Relaxed point defects in ZnO (Fm-3m)

Each is one defect in a periodic cell, named by the atoms that it adds and removes. Nearby atoms may have rearranged, and its site needn't be the most stable one. Unless it was free, the lattice is the bulk crystal's, which may come from another functional.

Li in place of one Zn atom (LiO36Zn35, charge +1), loosely relaxed in r2SCAN:
72
Lattice="0 -4.2675 8.5351 8.5351 0 4.2675 -4.2675 8.5351 0" pbc="T T T"
Zn 2.077 0.006 2.119
Zn -0.008 2.119 2.124
Zn -2.154 4.297 2.12
O -0.005 4.269 2.133
O -2.197 6.439 2.061
Zn -0.002 6.403 2.11
O -0.003 0.051 2.248
O 2.162 2.13 2.162
O 0.09 8.498 2.224
O -2.157 4.265 4.202
O -0.067 6.386 4.237
Zn -0.032 0.002 4.293
O 2.106 0 4.282
Zn 4.139 -0.029 4.264
O 4.354 2.046 4.264
Zn 2.079 2.104 4.268
O -0.059 2.152 4.298
Zn 6.461 2.246 4.271
Zn 4.245 4.125 4.269
Zn -0.084 4.22 4.261
O 2.154 4.199 4.273
O 6.322 4.371 4.279
Zn 1.914 6.173 4.269
Zn -2.189 6.393 4.264
O 3.828 6.967 4.273
O 2.697 8.085 4.262
O 4.364 -0.041 6.306
O 6.397 2.097 6.32
O 4.247 4.332 6.323
Zn 0.003 -2.153 6.416
O 2.148 -2.119 6.403
Zn 4.253 -2.145 6.434
O -0.032 0.016 6.408
Zn 2.12 -0.009 6.404
Zn 6.46 -0.032 6.402
Zn -0.006 2.143 6.4
O 2.16 2.112 6.378
Zn 4.281 2.089 6.387
Zn 2.123 4.247 6.427
Zn -2.167 4.287 6.415
O -0.021 4.262 6.378
O 2.094 6.364 6.422
Zn 4.219 6.477 6.398
O -2.209 2.174 6.475
Li 0.227 -4.024 8.542
O 0.003 -2.055 8.539
Zn 2.147 -2.137 8.543
O 8.514 -2.123 8.531
Zn 0.034 0.008 8.536
O 2.197 -0.016 8.506
Zn 4.286 0.002 8.543
O 0.032 2.112 8.521
Zn 2.15 2.125 8.532
O 4.279 2.126 8.48
Zn 6.373 2.132 8.527
Zn -2.04 2.198 8.532
Zn 0.023 4.281 8.546
O 2.108 4.252 8.529
Zn 4.26 4.284 8.501
O 4.287 -2.117 8.587
Zn 6.406 -2.143 8.551
O 6.358 0.004 8.581
O -2.049 4.288 8.565
Zn 2.144 -0.025 10.645
O 2.129 2.084 10.642
O 4.297 4.302 10.552
Zn 4.288 -2.171 10.679
Zn 6.383 0.038 10.682
Zn 4.235 2.206 10.666
Zn 2.209 4.23 10.674
O 6.409 -2.174 10.752
O 4.264 0.066 10.761

Li in place of one Zn atom (LiO72Zn71, charge -1), relaxed in r2SCAN:
144
Lattice="-8.5351 -6.4013 6.4013 -8.5351 -6.4013 -6.4013 8.5351 -6.4013 6.4013" pbc="T T T"
Zn -6.434 -6.401 -4.299
O -8.534 -6.4 -4.225
Zn -10.666 -8.531 -2.138
O -8.535 -8.544 -2.132
Zn -6.404 -8.531 -2.137
O -4.268 -8.536 -2.135
Zn -8.535 -6.401 -2.141
O -6.395 -6.401 -2.132
Zn -4.272 -6.401 -2.138
O -4.267 -4.266 -2.135
O -2.172 -12.801 0.001
Li -0.002 -12.798 -0.003
O -12.804 -10.661 0
Zn -10.673 -10.668 -0.001
O -8.535 -10.672 0
Zn -6.397 -10.668 0
O -4.266 -10.661 0
Zn -2.102 -10.699 0
O 0 -10.628 -0.001
O -10.668 -8.535 0
Zn -8.535 -8.535 0
O -6.402 -8.535 0
Zn -4.264 -8.539 0
O -2.14 -8.533 0
Zn 0 -8.542 0
O -8.535 -6.401 0
Zn -6.4 -6.401 0
O -4.267 -6.402 0
Zn -2.135 -6.401 0
O 0 -6.401 0
Zn -4.263 -4.263 0
O -2.14 -4.27 0
Zn 0 -4.261 0
O 0 -2.177 0
Zn -2.101 -2.102 0
O -12.804 -12.802 2.141
Zn -10.673 -12.802 2.134
O -8.535 -12.802 2.13
Zn -6.398 -12.802 2.134
O -4.266 -12.802 2.141
Zn -2.101 -12.803 2.103
Zn -12.806 -10.672 2.13
O -10.671 -10.67 2.132
Zn -8.535 -10.664 2.138
O -6.4 -10.67 2.132
Zn -4.264 -10.672 2.13
O -2.136 -10.664 2.138
Zn 0 -10.7 2.102
O 2.136 -10.664 2.138
Zn -10.666 -8.531 2.137
O -8.535 -8.543 2.131
Zn -6.404 -8.531 2.137
O -4.267 -8.536 2.135
Zn -2.131 -8.538 2.13
O 0 -8.533 2.142
Zn 2.131 -8.538 2.13
Zn -8.535 -6.401 2.141
O -6.395 -6.401 2.132
Zn -4.271 -6.401 2.138
O -2.132 -6.402 2.134
Zn 0 -6.401 2.134
O 2.133 -6.401 2.134
O -4.267 -4.266 2.135
Zn -2.131 -4.264 2.13
O 0 -4.27 2.142
Zn 2.131 -4.264 2.13
O -2.136 -2.138 2.138
Zn 0 -2.102 2.102
O 2.136 -2.138 2.138
O -8.536 -6.401 4.225
Zn -10.666 -14.939 4.271
O -8.535 -14.934 4.259
Zn -6.404 -14.94 4.271
O -4.267 -14.937 4.266
O -10.668 -12.803 4.267
Zn -8.535 -12.802 4.267
O -6.403 -12.802 4.267
Zn -4.264 -12.802 4.263
O -2.14 -12.802 4.269
Zn -10.666 -10.665 4.271
O -8.535 -10.671 4.259
Zn -6.404 -10.665 4.271
O -4.268 -10.667 4.266
Zn -2.131 -10.672 4.264
O 0.001 -10.66 4.27
Zn 2.131 -10.672 4.264
O -10.671 -8.539 4.264
Zn -8.535 -8.503 4.299
O -6.399 -8.539 4.263
Zn -4.271 -8.531 4.271
O -2.135 -8.533 4.269
Zn 0 -8.539 4.263
O 2.136 -8.533 4.269
Zn 4.271 -8.531 4.271
Zn -6.434 -6.401 4.298
O -4.268 -6.401 4.26
Zn -2.137 -6.401 4.267
O 0 -6.401 4.271
Zn 2.138 -6.401 4.267
O 4.269 -6.401 4.26
Zn -4.271 -4.271 4.271
O -2.135 -4.269 4.269
Zn 0 -4.263 4.263
O 2.136 -4.269 4.269
Zn 4.271 -4.271 4.271
Zn -6.434 -17.101 6.401
O -6.395 -14.934 6.401
Zn -4.271 -14.94 6.401
Zn -6.4 -12.802 6.401
O -4.268 -12.802 6.401
Zn -2.135 -12.802 6.401
O -6.395 -10.671 6.401
Zn -4.271 -10.664 6.401
O -2.133 -10.668 6.401
Zn 0 -10.668 6.401
O 2.133 -10.668 6.401
Zn -6.434 -8.504 6.401
O -4.269 -8.542 6.401
Zn -2.138 -8.535 6.401
O 0 -8.531 6.401
Zn 2.138 -8.535 6.401
O 4.269 -8.542 6.401
O -6.362 -6.401 6.4
Zn -4.278 -6.401 6.401
O -2.138 -6.401 6.401
Zn 0 -6.401 6.401
O 2.138 -6.401 6.401
Zn 4.279 -6.401 6.401
O -4.267 -14.938 8.536
Zn -4.264 -12.802 8.539
O -2.14 -12.803 8.533
O -4.268 -10.667 8.536
Zn -2.131 -10.672 8.538
O 0 -10.66 8.533
Zn 2.131 -10.672 8.538
Zn -4.272 -8.531 8.531
O -2.136 -8.533 8.533
Zn 0 -8.539 8.539
O 2.135 -8.533 8.533
Zn 4.271 -8.531 8.531
Zn -2.102 -12.802 10.699
O -2.136 -10.664 10.664
Zn 0 -10.7 10.699
O 2.136 -10.664 10.664
